Relaxed surfaces of GaRhNi8 (Cmmm)

Miller indices refer to the conventional cell with roughly a = 3.5 Å, b = 18.2 Å, c = 3.5 Å. A slab's termination, or an adsorbate's site, needn't be the most stable one. Unless it was free, the lattice is the bulk crystal's, which may come from another functional.

A (010) slab with Ga2Ni2 beyond the crystal's formula (Ga4Ni18Rh2, net moment 11.4 μB), relaxed in r2SCAN:
24
Lattice="3.5301 0 0 0 7.0632 0 0 0 23.3118" pbc="T T F"
Ga 0 0.045 7.243
Ga 0 3.487 7.245
Rh 1.765 5.297 7.21
Ni 1.765 1.766 7.378
Ni 1.765 0.008 9.092
Ni 0 1.766 9.104
Ni 1.765 3.524 9.095
Ni 0 5.297 9.1
Ni 1.765 1.765 10.791
Ni 0 3.535 10.821
Ni 1.765 5.299 10.791
Ni 0 7.059 10.815
Ni 0 1.762 12.491
Ni 1.765 3.533 12.521
Ni 0 5.301 12.497
Ni 1.765 7.062 12.521
Ni 0 0 14.212
Ni 1.765 1.774 14.216
Ni 0 3.531 14.208
Ni 1.765 5.289 14.219
Ni 1.765 3.531 15.934
Rh 1.765 0 16.102
Ga 0 1.81 16.067
Ga 0 5.252 16.069

A (010) slab with Ga3Ni6Rh beyond the crystal's formula (Ga4Ni14Rh2, net moment 7.4 μB), relaxed in r2SCAN:
20
Lattice="3.5316 0 0 0 3.5301 0 0 0 30.5922" pbc="T T F"
Ga 0 0 7.144
Ni 1.766 1.765 7.178
Ni 1.766 0 8.895
Ni 0 1.765 8.894
Ga 0 0 10.803
Rh 1.766 1.765 10.802
Ni 1.766 0 12.742
Ni 0 1.765 12.739
Ni 0 0 14.449
Ni 1.766 1.765 14.443
Ni 1.766 0 16.143
Ni 0 1.765 16.149
Ni 0 0 17.851
Ni 1.766 1.765 17.854
Ga 1.766 0 19.789
Rh 0 1.765 19.79
Ni 0 0 21.697
Ni 1.766 1.765 21.698
Ga 1.766 0 23.448
Ni 0 1.765 23.414

A (010) slab with GaRh beyond the crystal's formula (Ga2Ni8Rh2, net moment 6.2 μB), relaxed in r2SCAN:
12
Lattice="3.5316 0 0 0 3.5301 0 0 0 23.3118" pbc="T T F"
Ga 0 0 7.15
Rh 1.766 1.765 7.21
Ni 1.766 0 9.098
Ni 0 1.765 9.092
Ni 0 0 10.816
Ni 1.766 1.765 10.792
Ni 1.766 0 12.495
Ni 0 1.765 12.52
Ni 0 0 14.213
Ni 1.766 1.765 14.22
Rh 0 1.765 16.102
Ga 1.766 0 16.162

A (010) slab with Ga2 beyond the crystal's formula (Ga6Ni32Rh4, net moment 22.2 μB), relaxed in r2SCAN:
42
Lattice="4.9933 0 0 -0.0022 4.9933 0 0 0 32.2836" pbc="T T F"
Ga 0 0 7.306
Rh 2.497 0 7.262
Ga 2.496 2.497 7.306
Ni 1.229 1.267 9.102
Ni 3.766 1.27 9.102
Ni 1.225 3.724 9.102
Ni 3.762 3.726 9.102
Ni 0 0 10.812
Ni 2.497 0 10.798
Ni -0.001 2.497 10.789
Ni 2.496 2.497 10.812
Ni 1.249 1.247 12.51
Ni 3.743 1.247 12.502
Ni 1.248 3.746 12.502
Ni 3.742 3.746 12.51
Ni 0 0 14.211
Ni 2.497 0 14.214
Ni -0.001 2.497 14.212
Ni 2.496 2.497 14.211
Ga 3.742 1.246 16.142
Rh 1.245 1.251 16.142
Ga 1.249 3.747 16.142
Rh 3.746 3.742 16.142
Ni 0 0 18.073
Ni 2.497 0 18.07
Ni -0.001 2.497 18.072
Ni 2.496 2.497 18.073
Ni 1.249 1.247 19.774
Ni 3.743 1.247 19.782
Ni 1.248 3.746 19.782
Ni 3.742 3.746 19.774
Ni 0 0 21.471
Ni 2.497 0 21.486
Ni -0.001 2.497 21.494
Ni 2.496 2.497 21.471
Ni 1.229 1.267 23.182
Ni 3.766 1.27 23.182
Ni 1.225 3.724 23.182
Ni 3.762 3.726 23.182
Ga 0 0 24.978
Rh 2.497 0 25.022
Ga 2.496 2.497 24.978
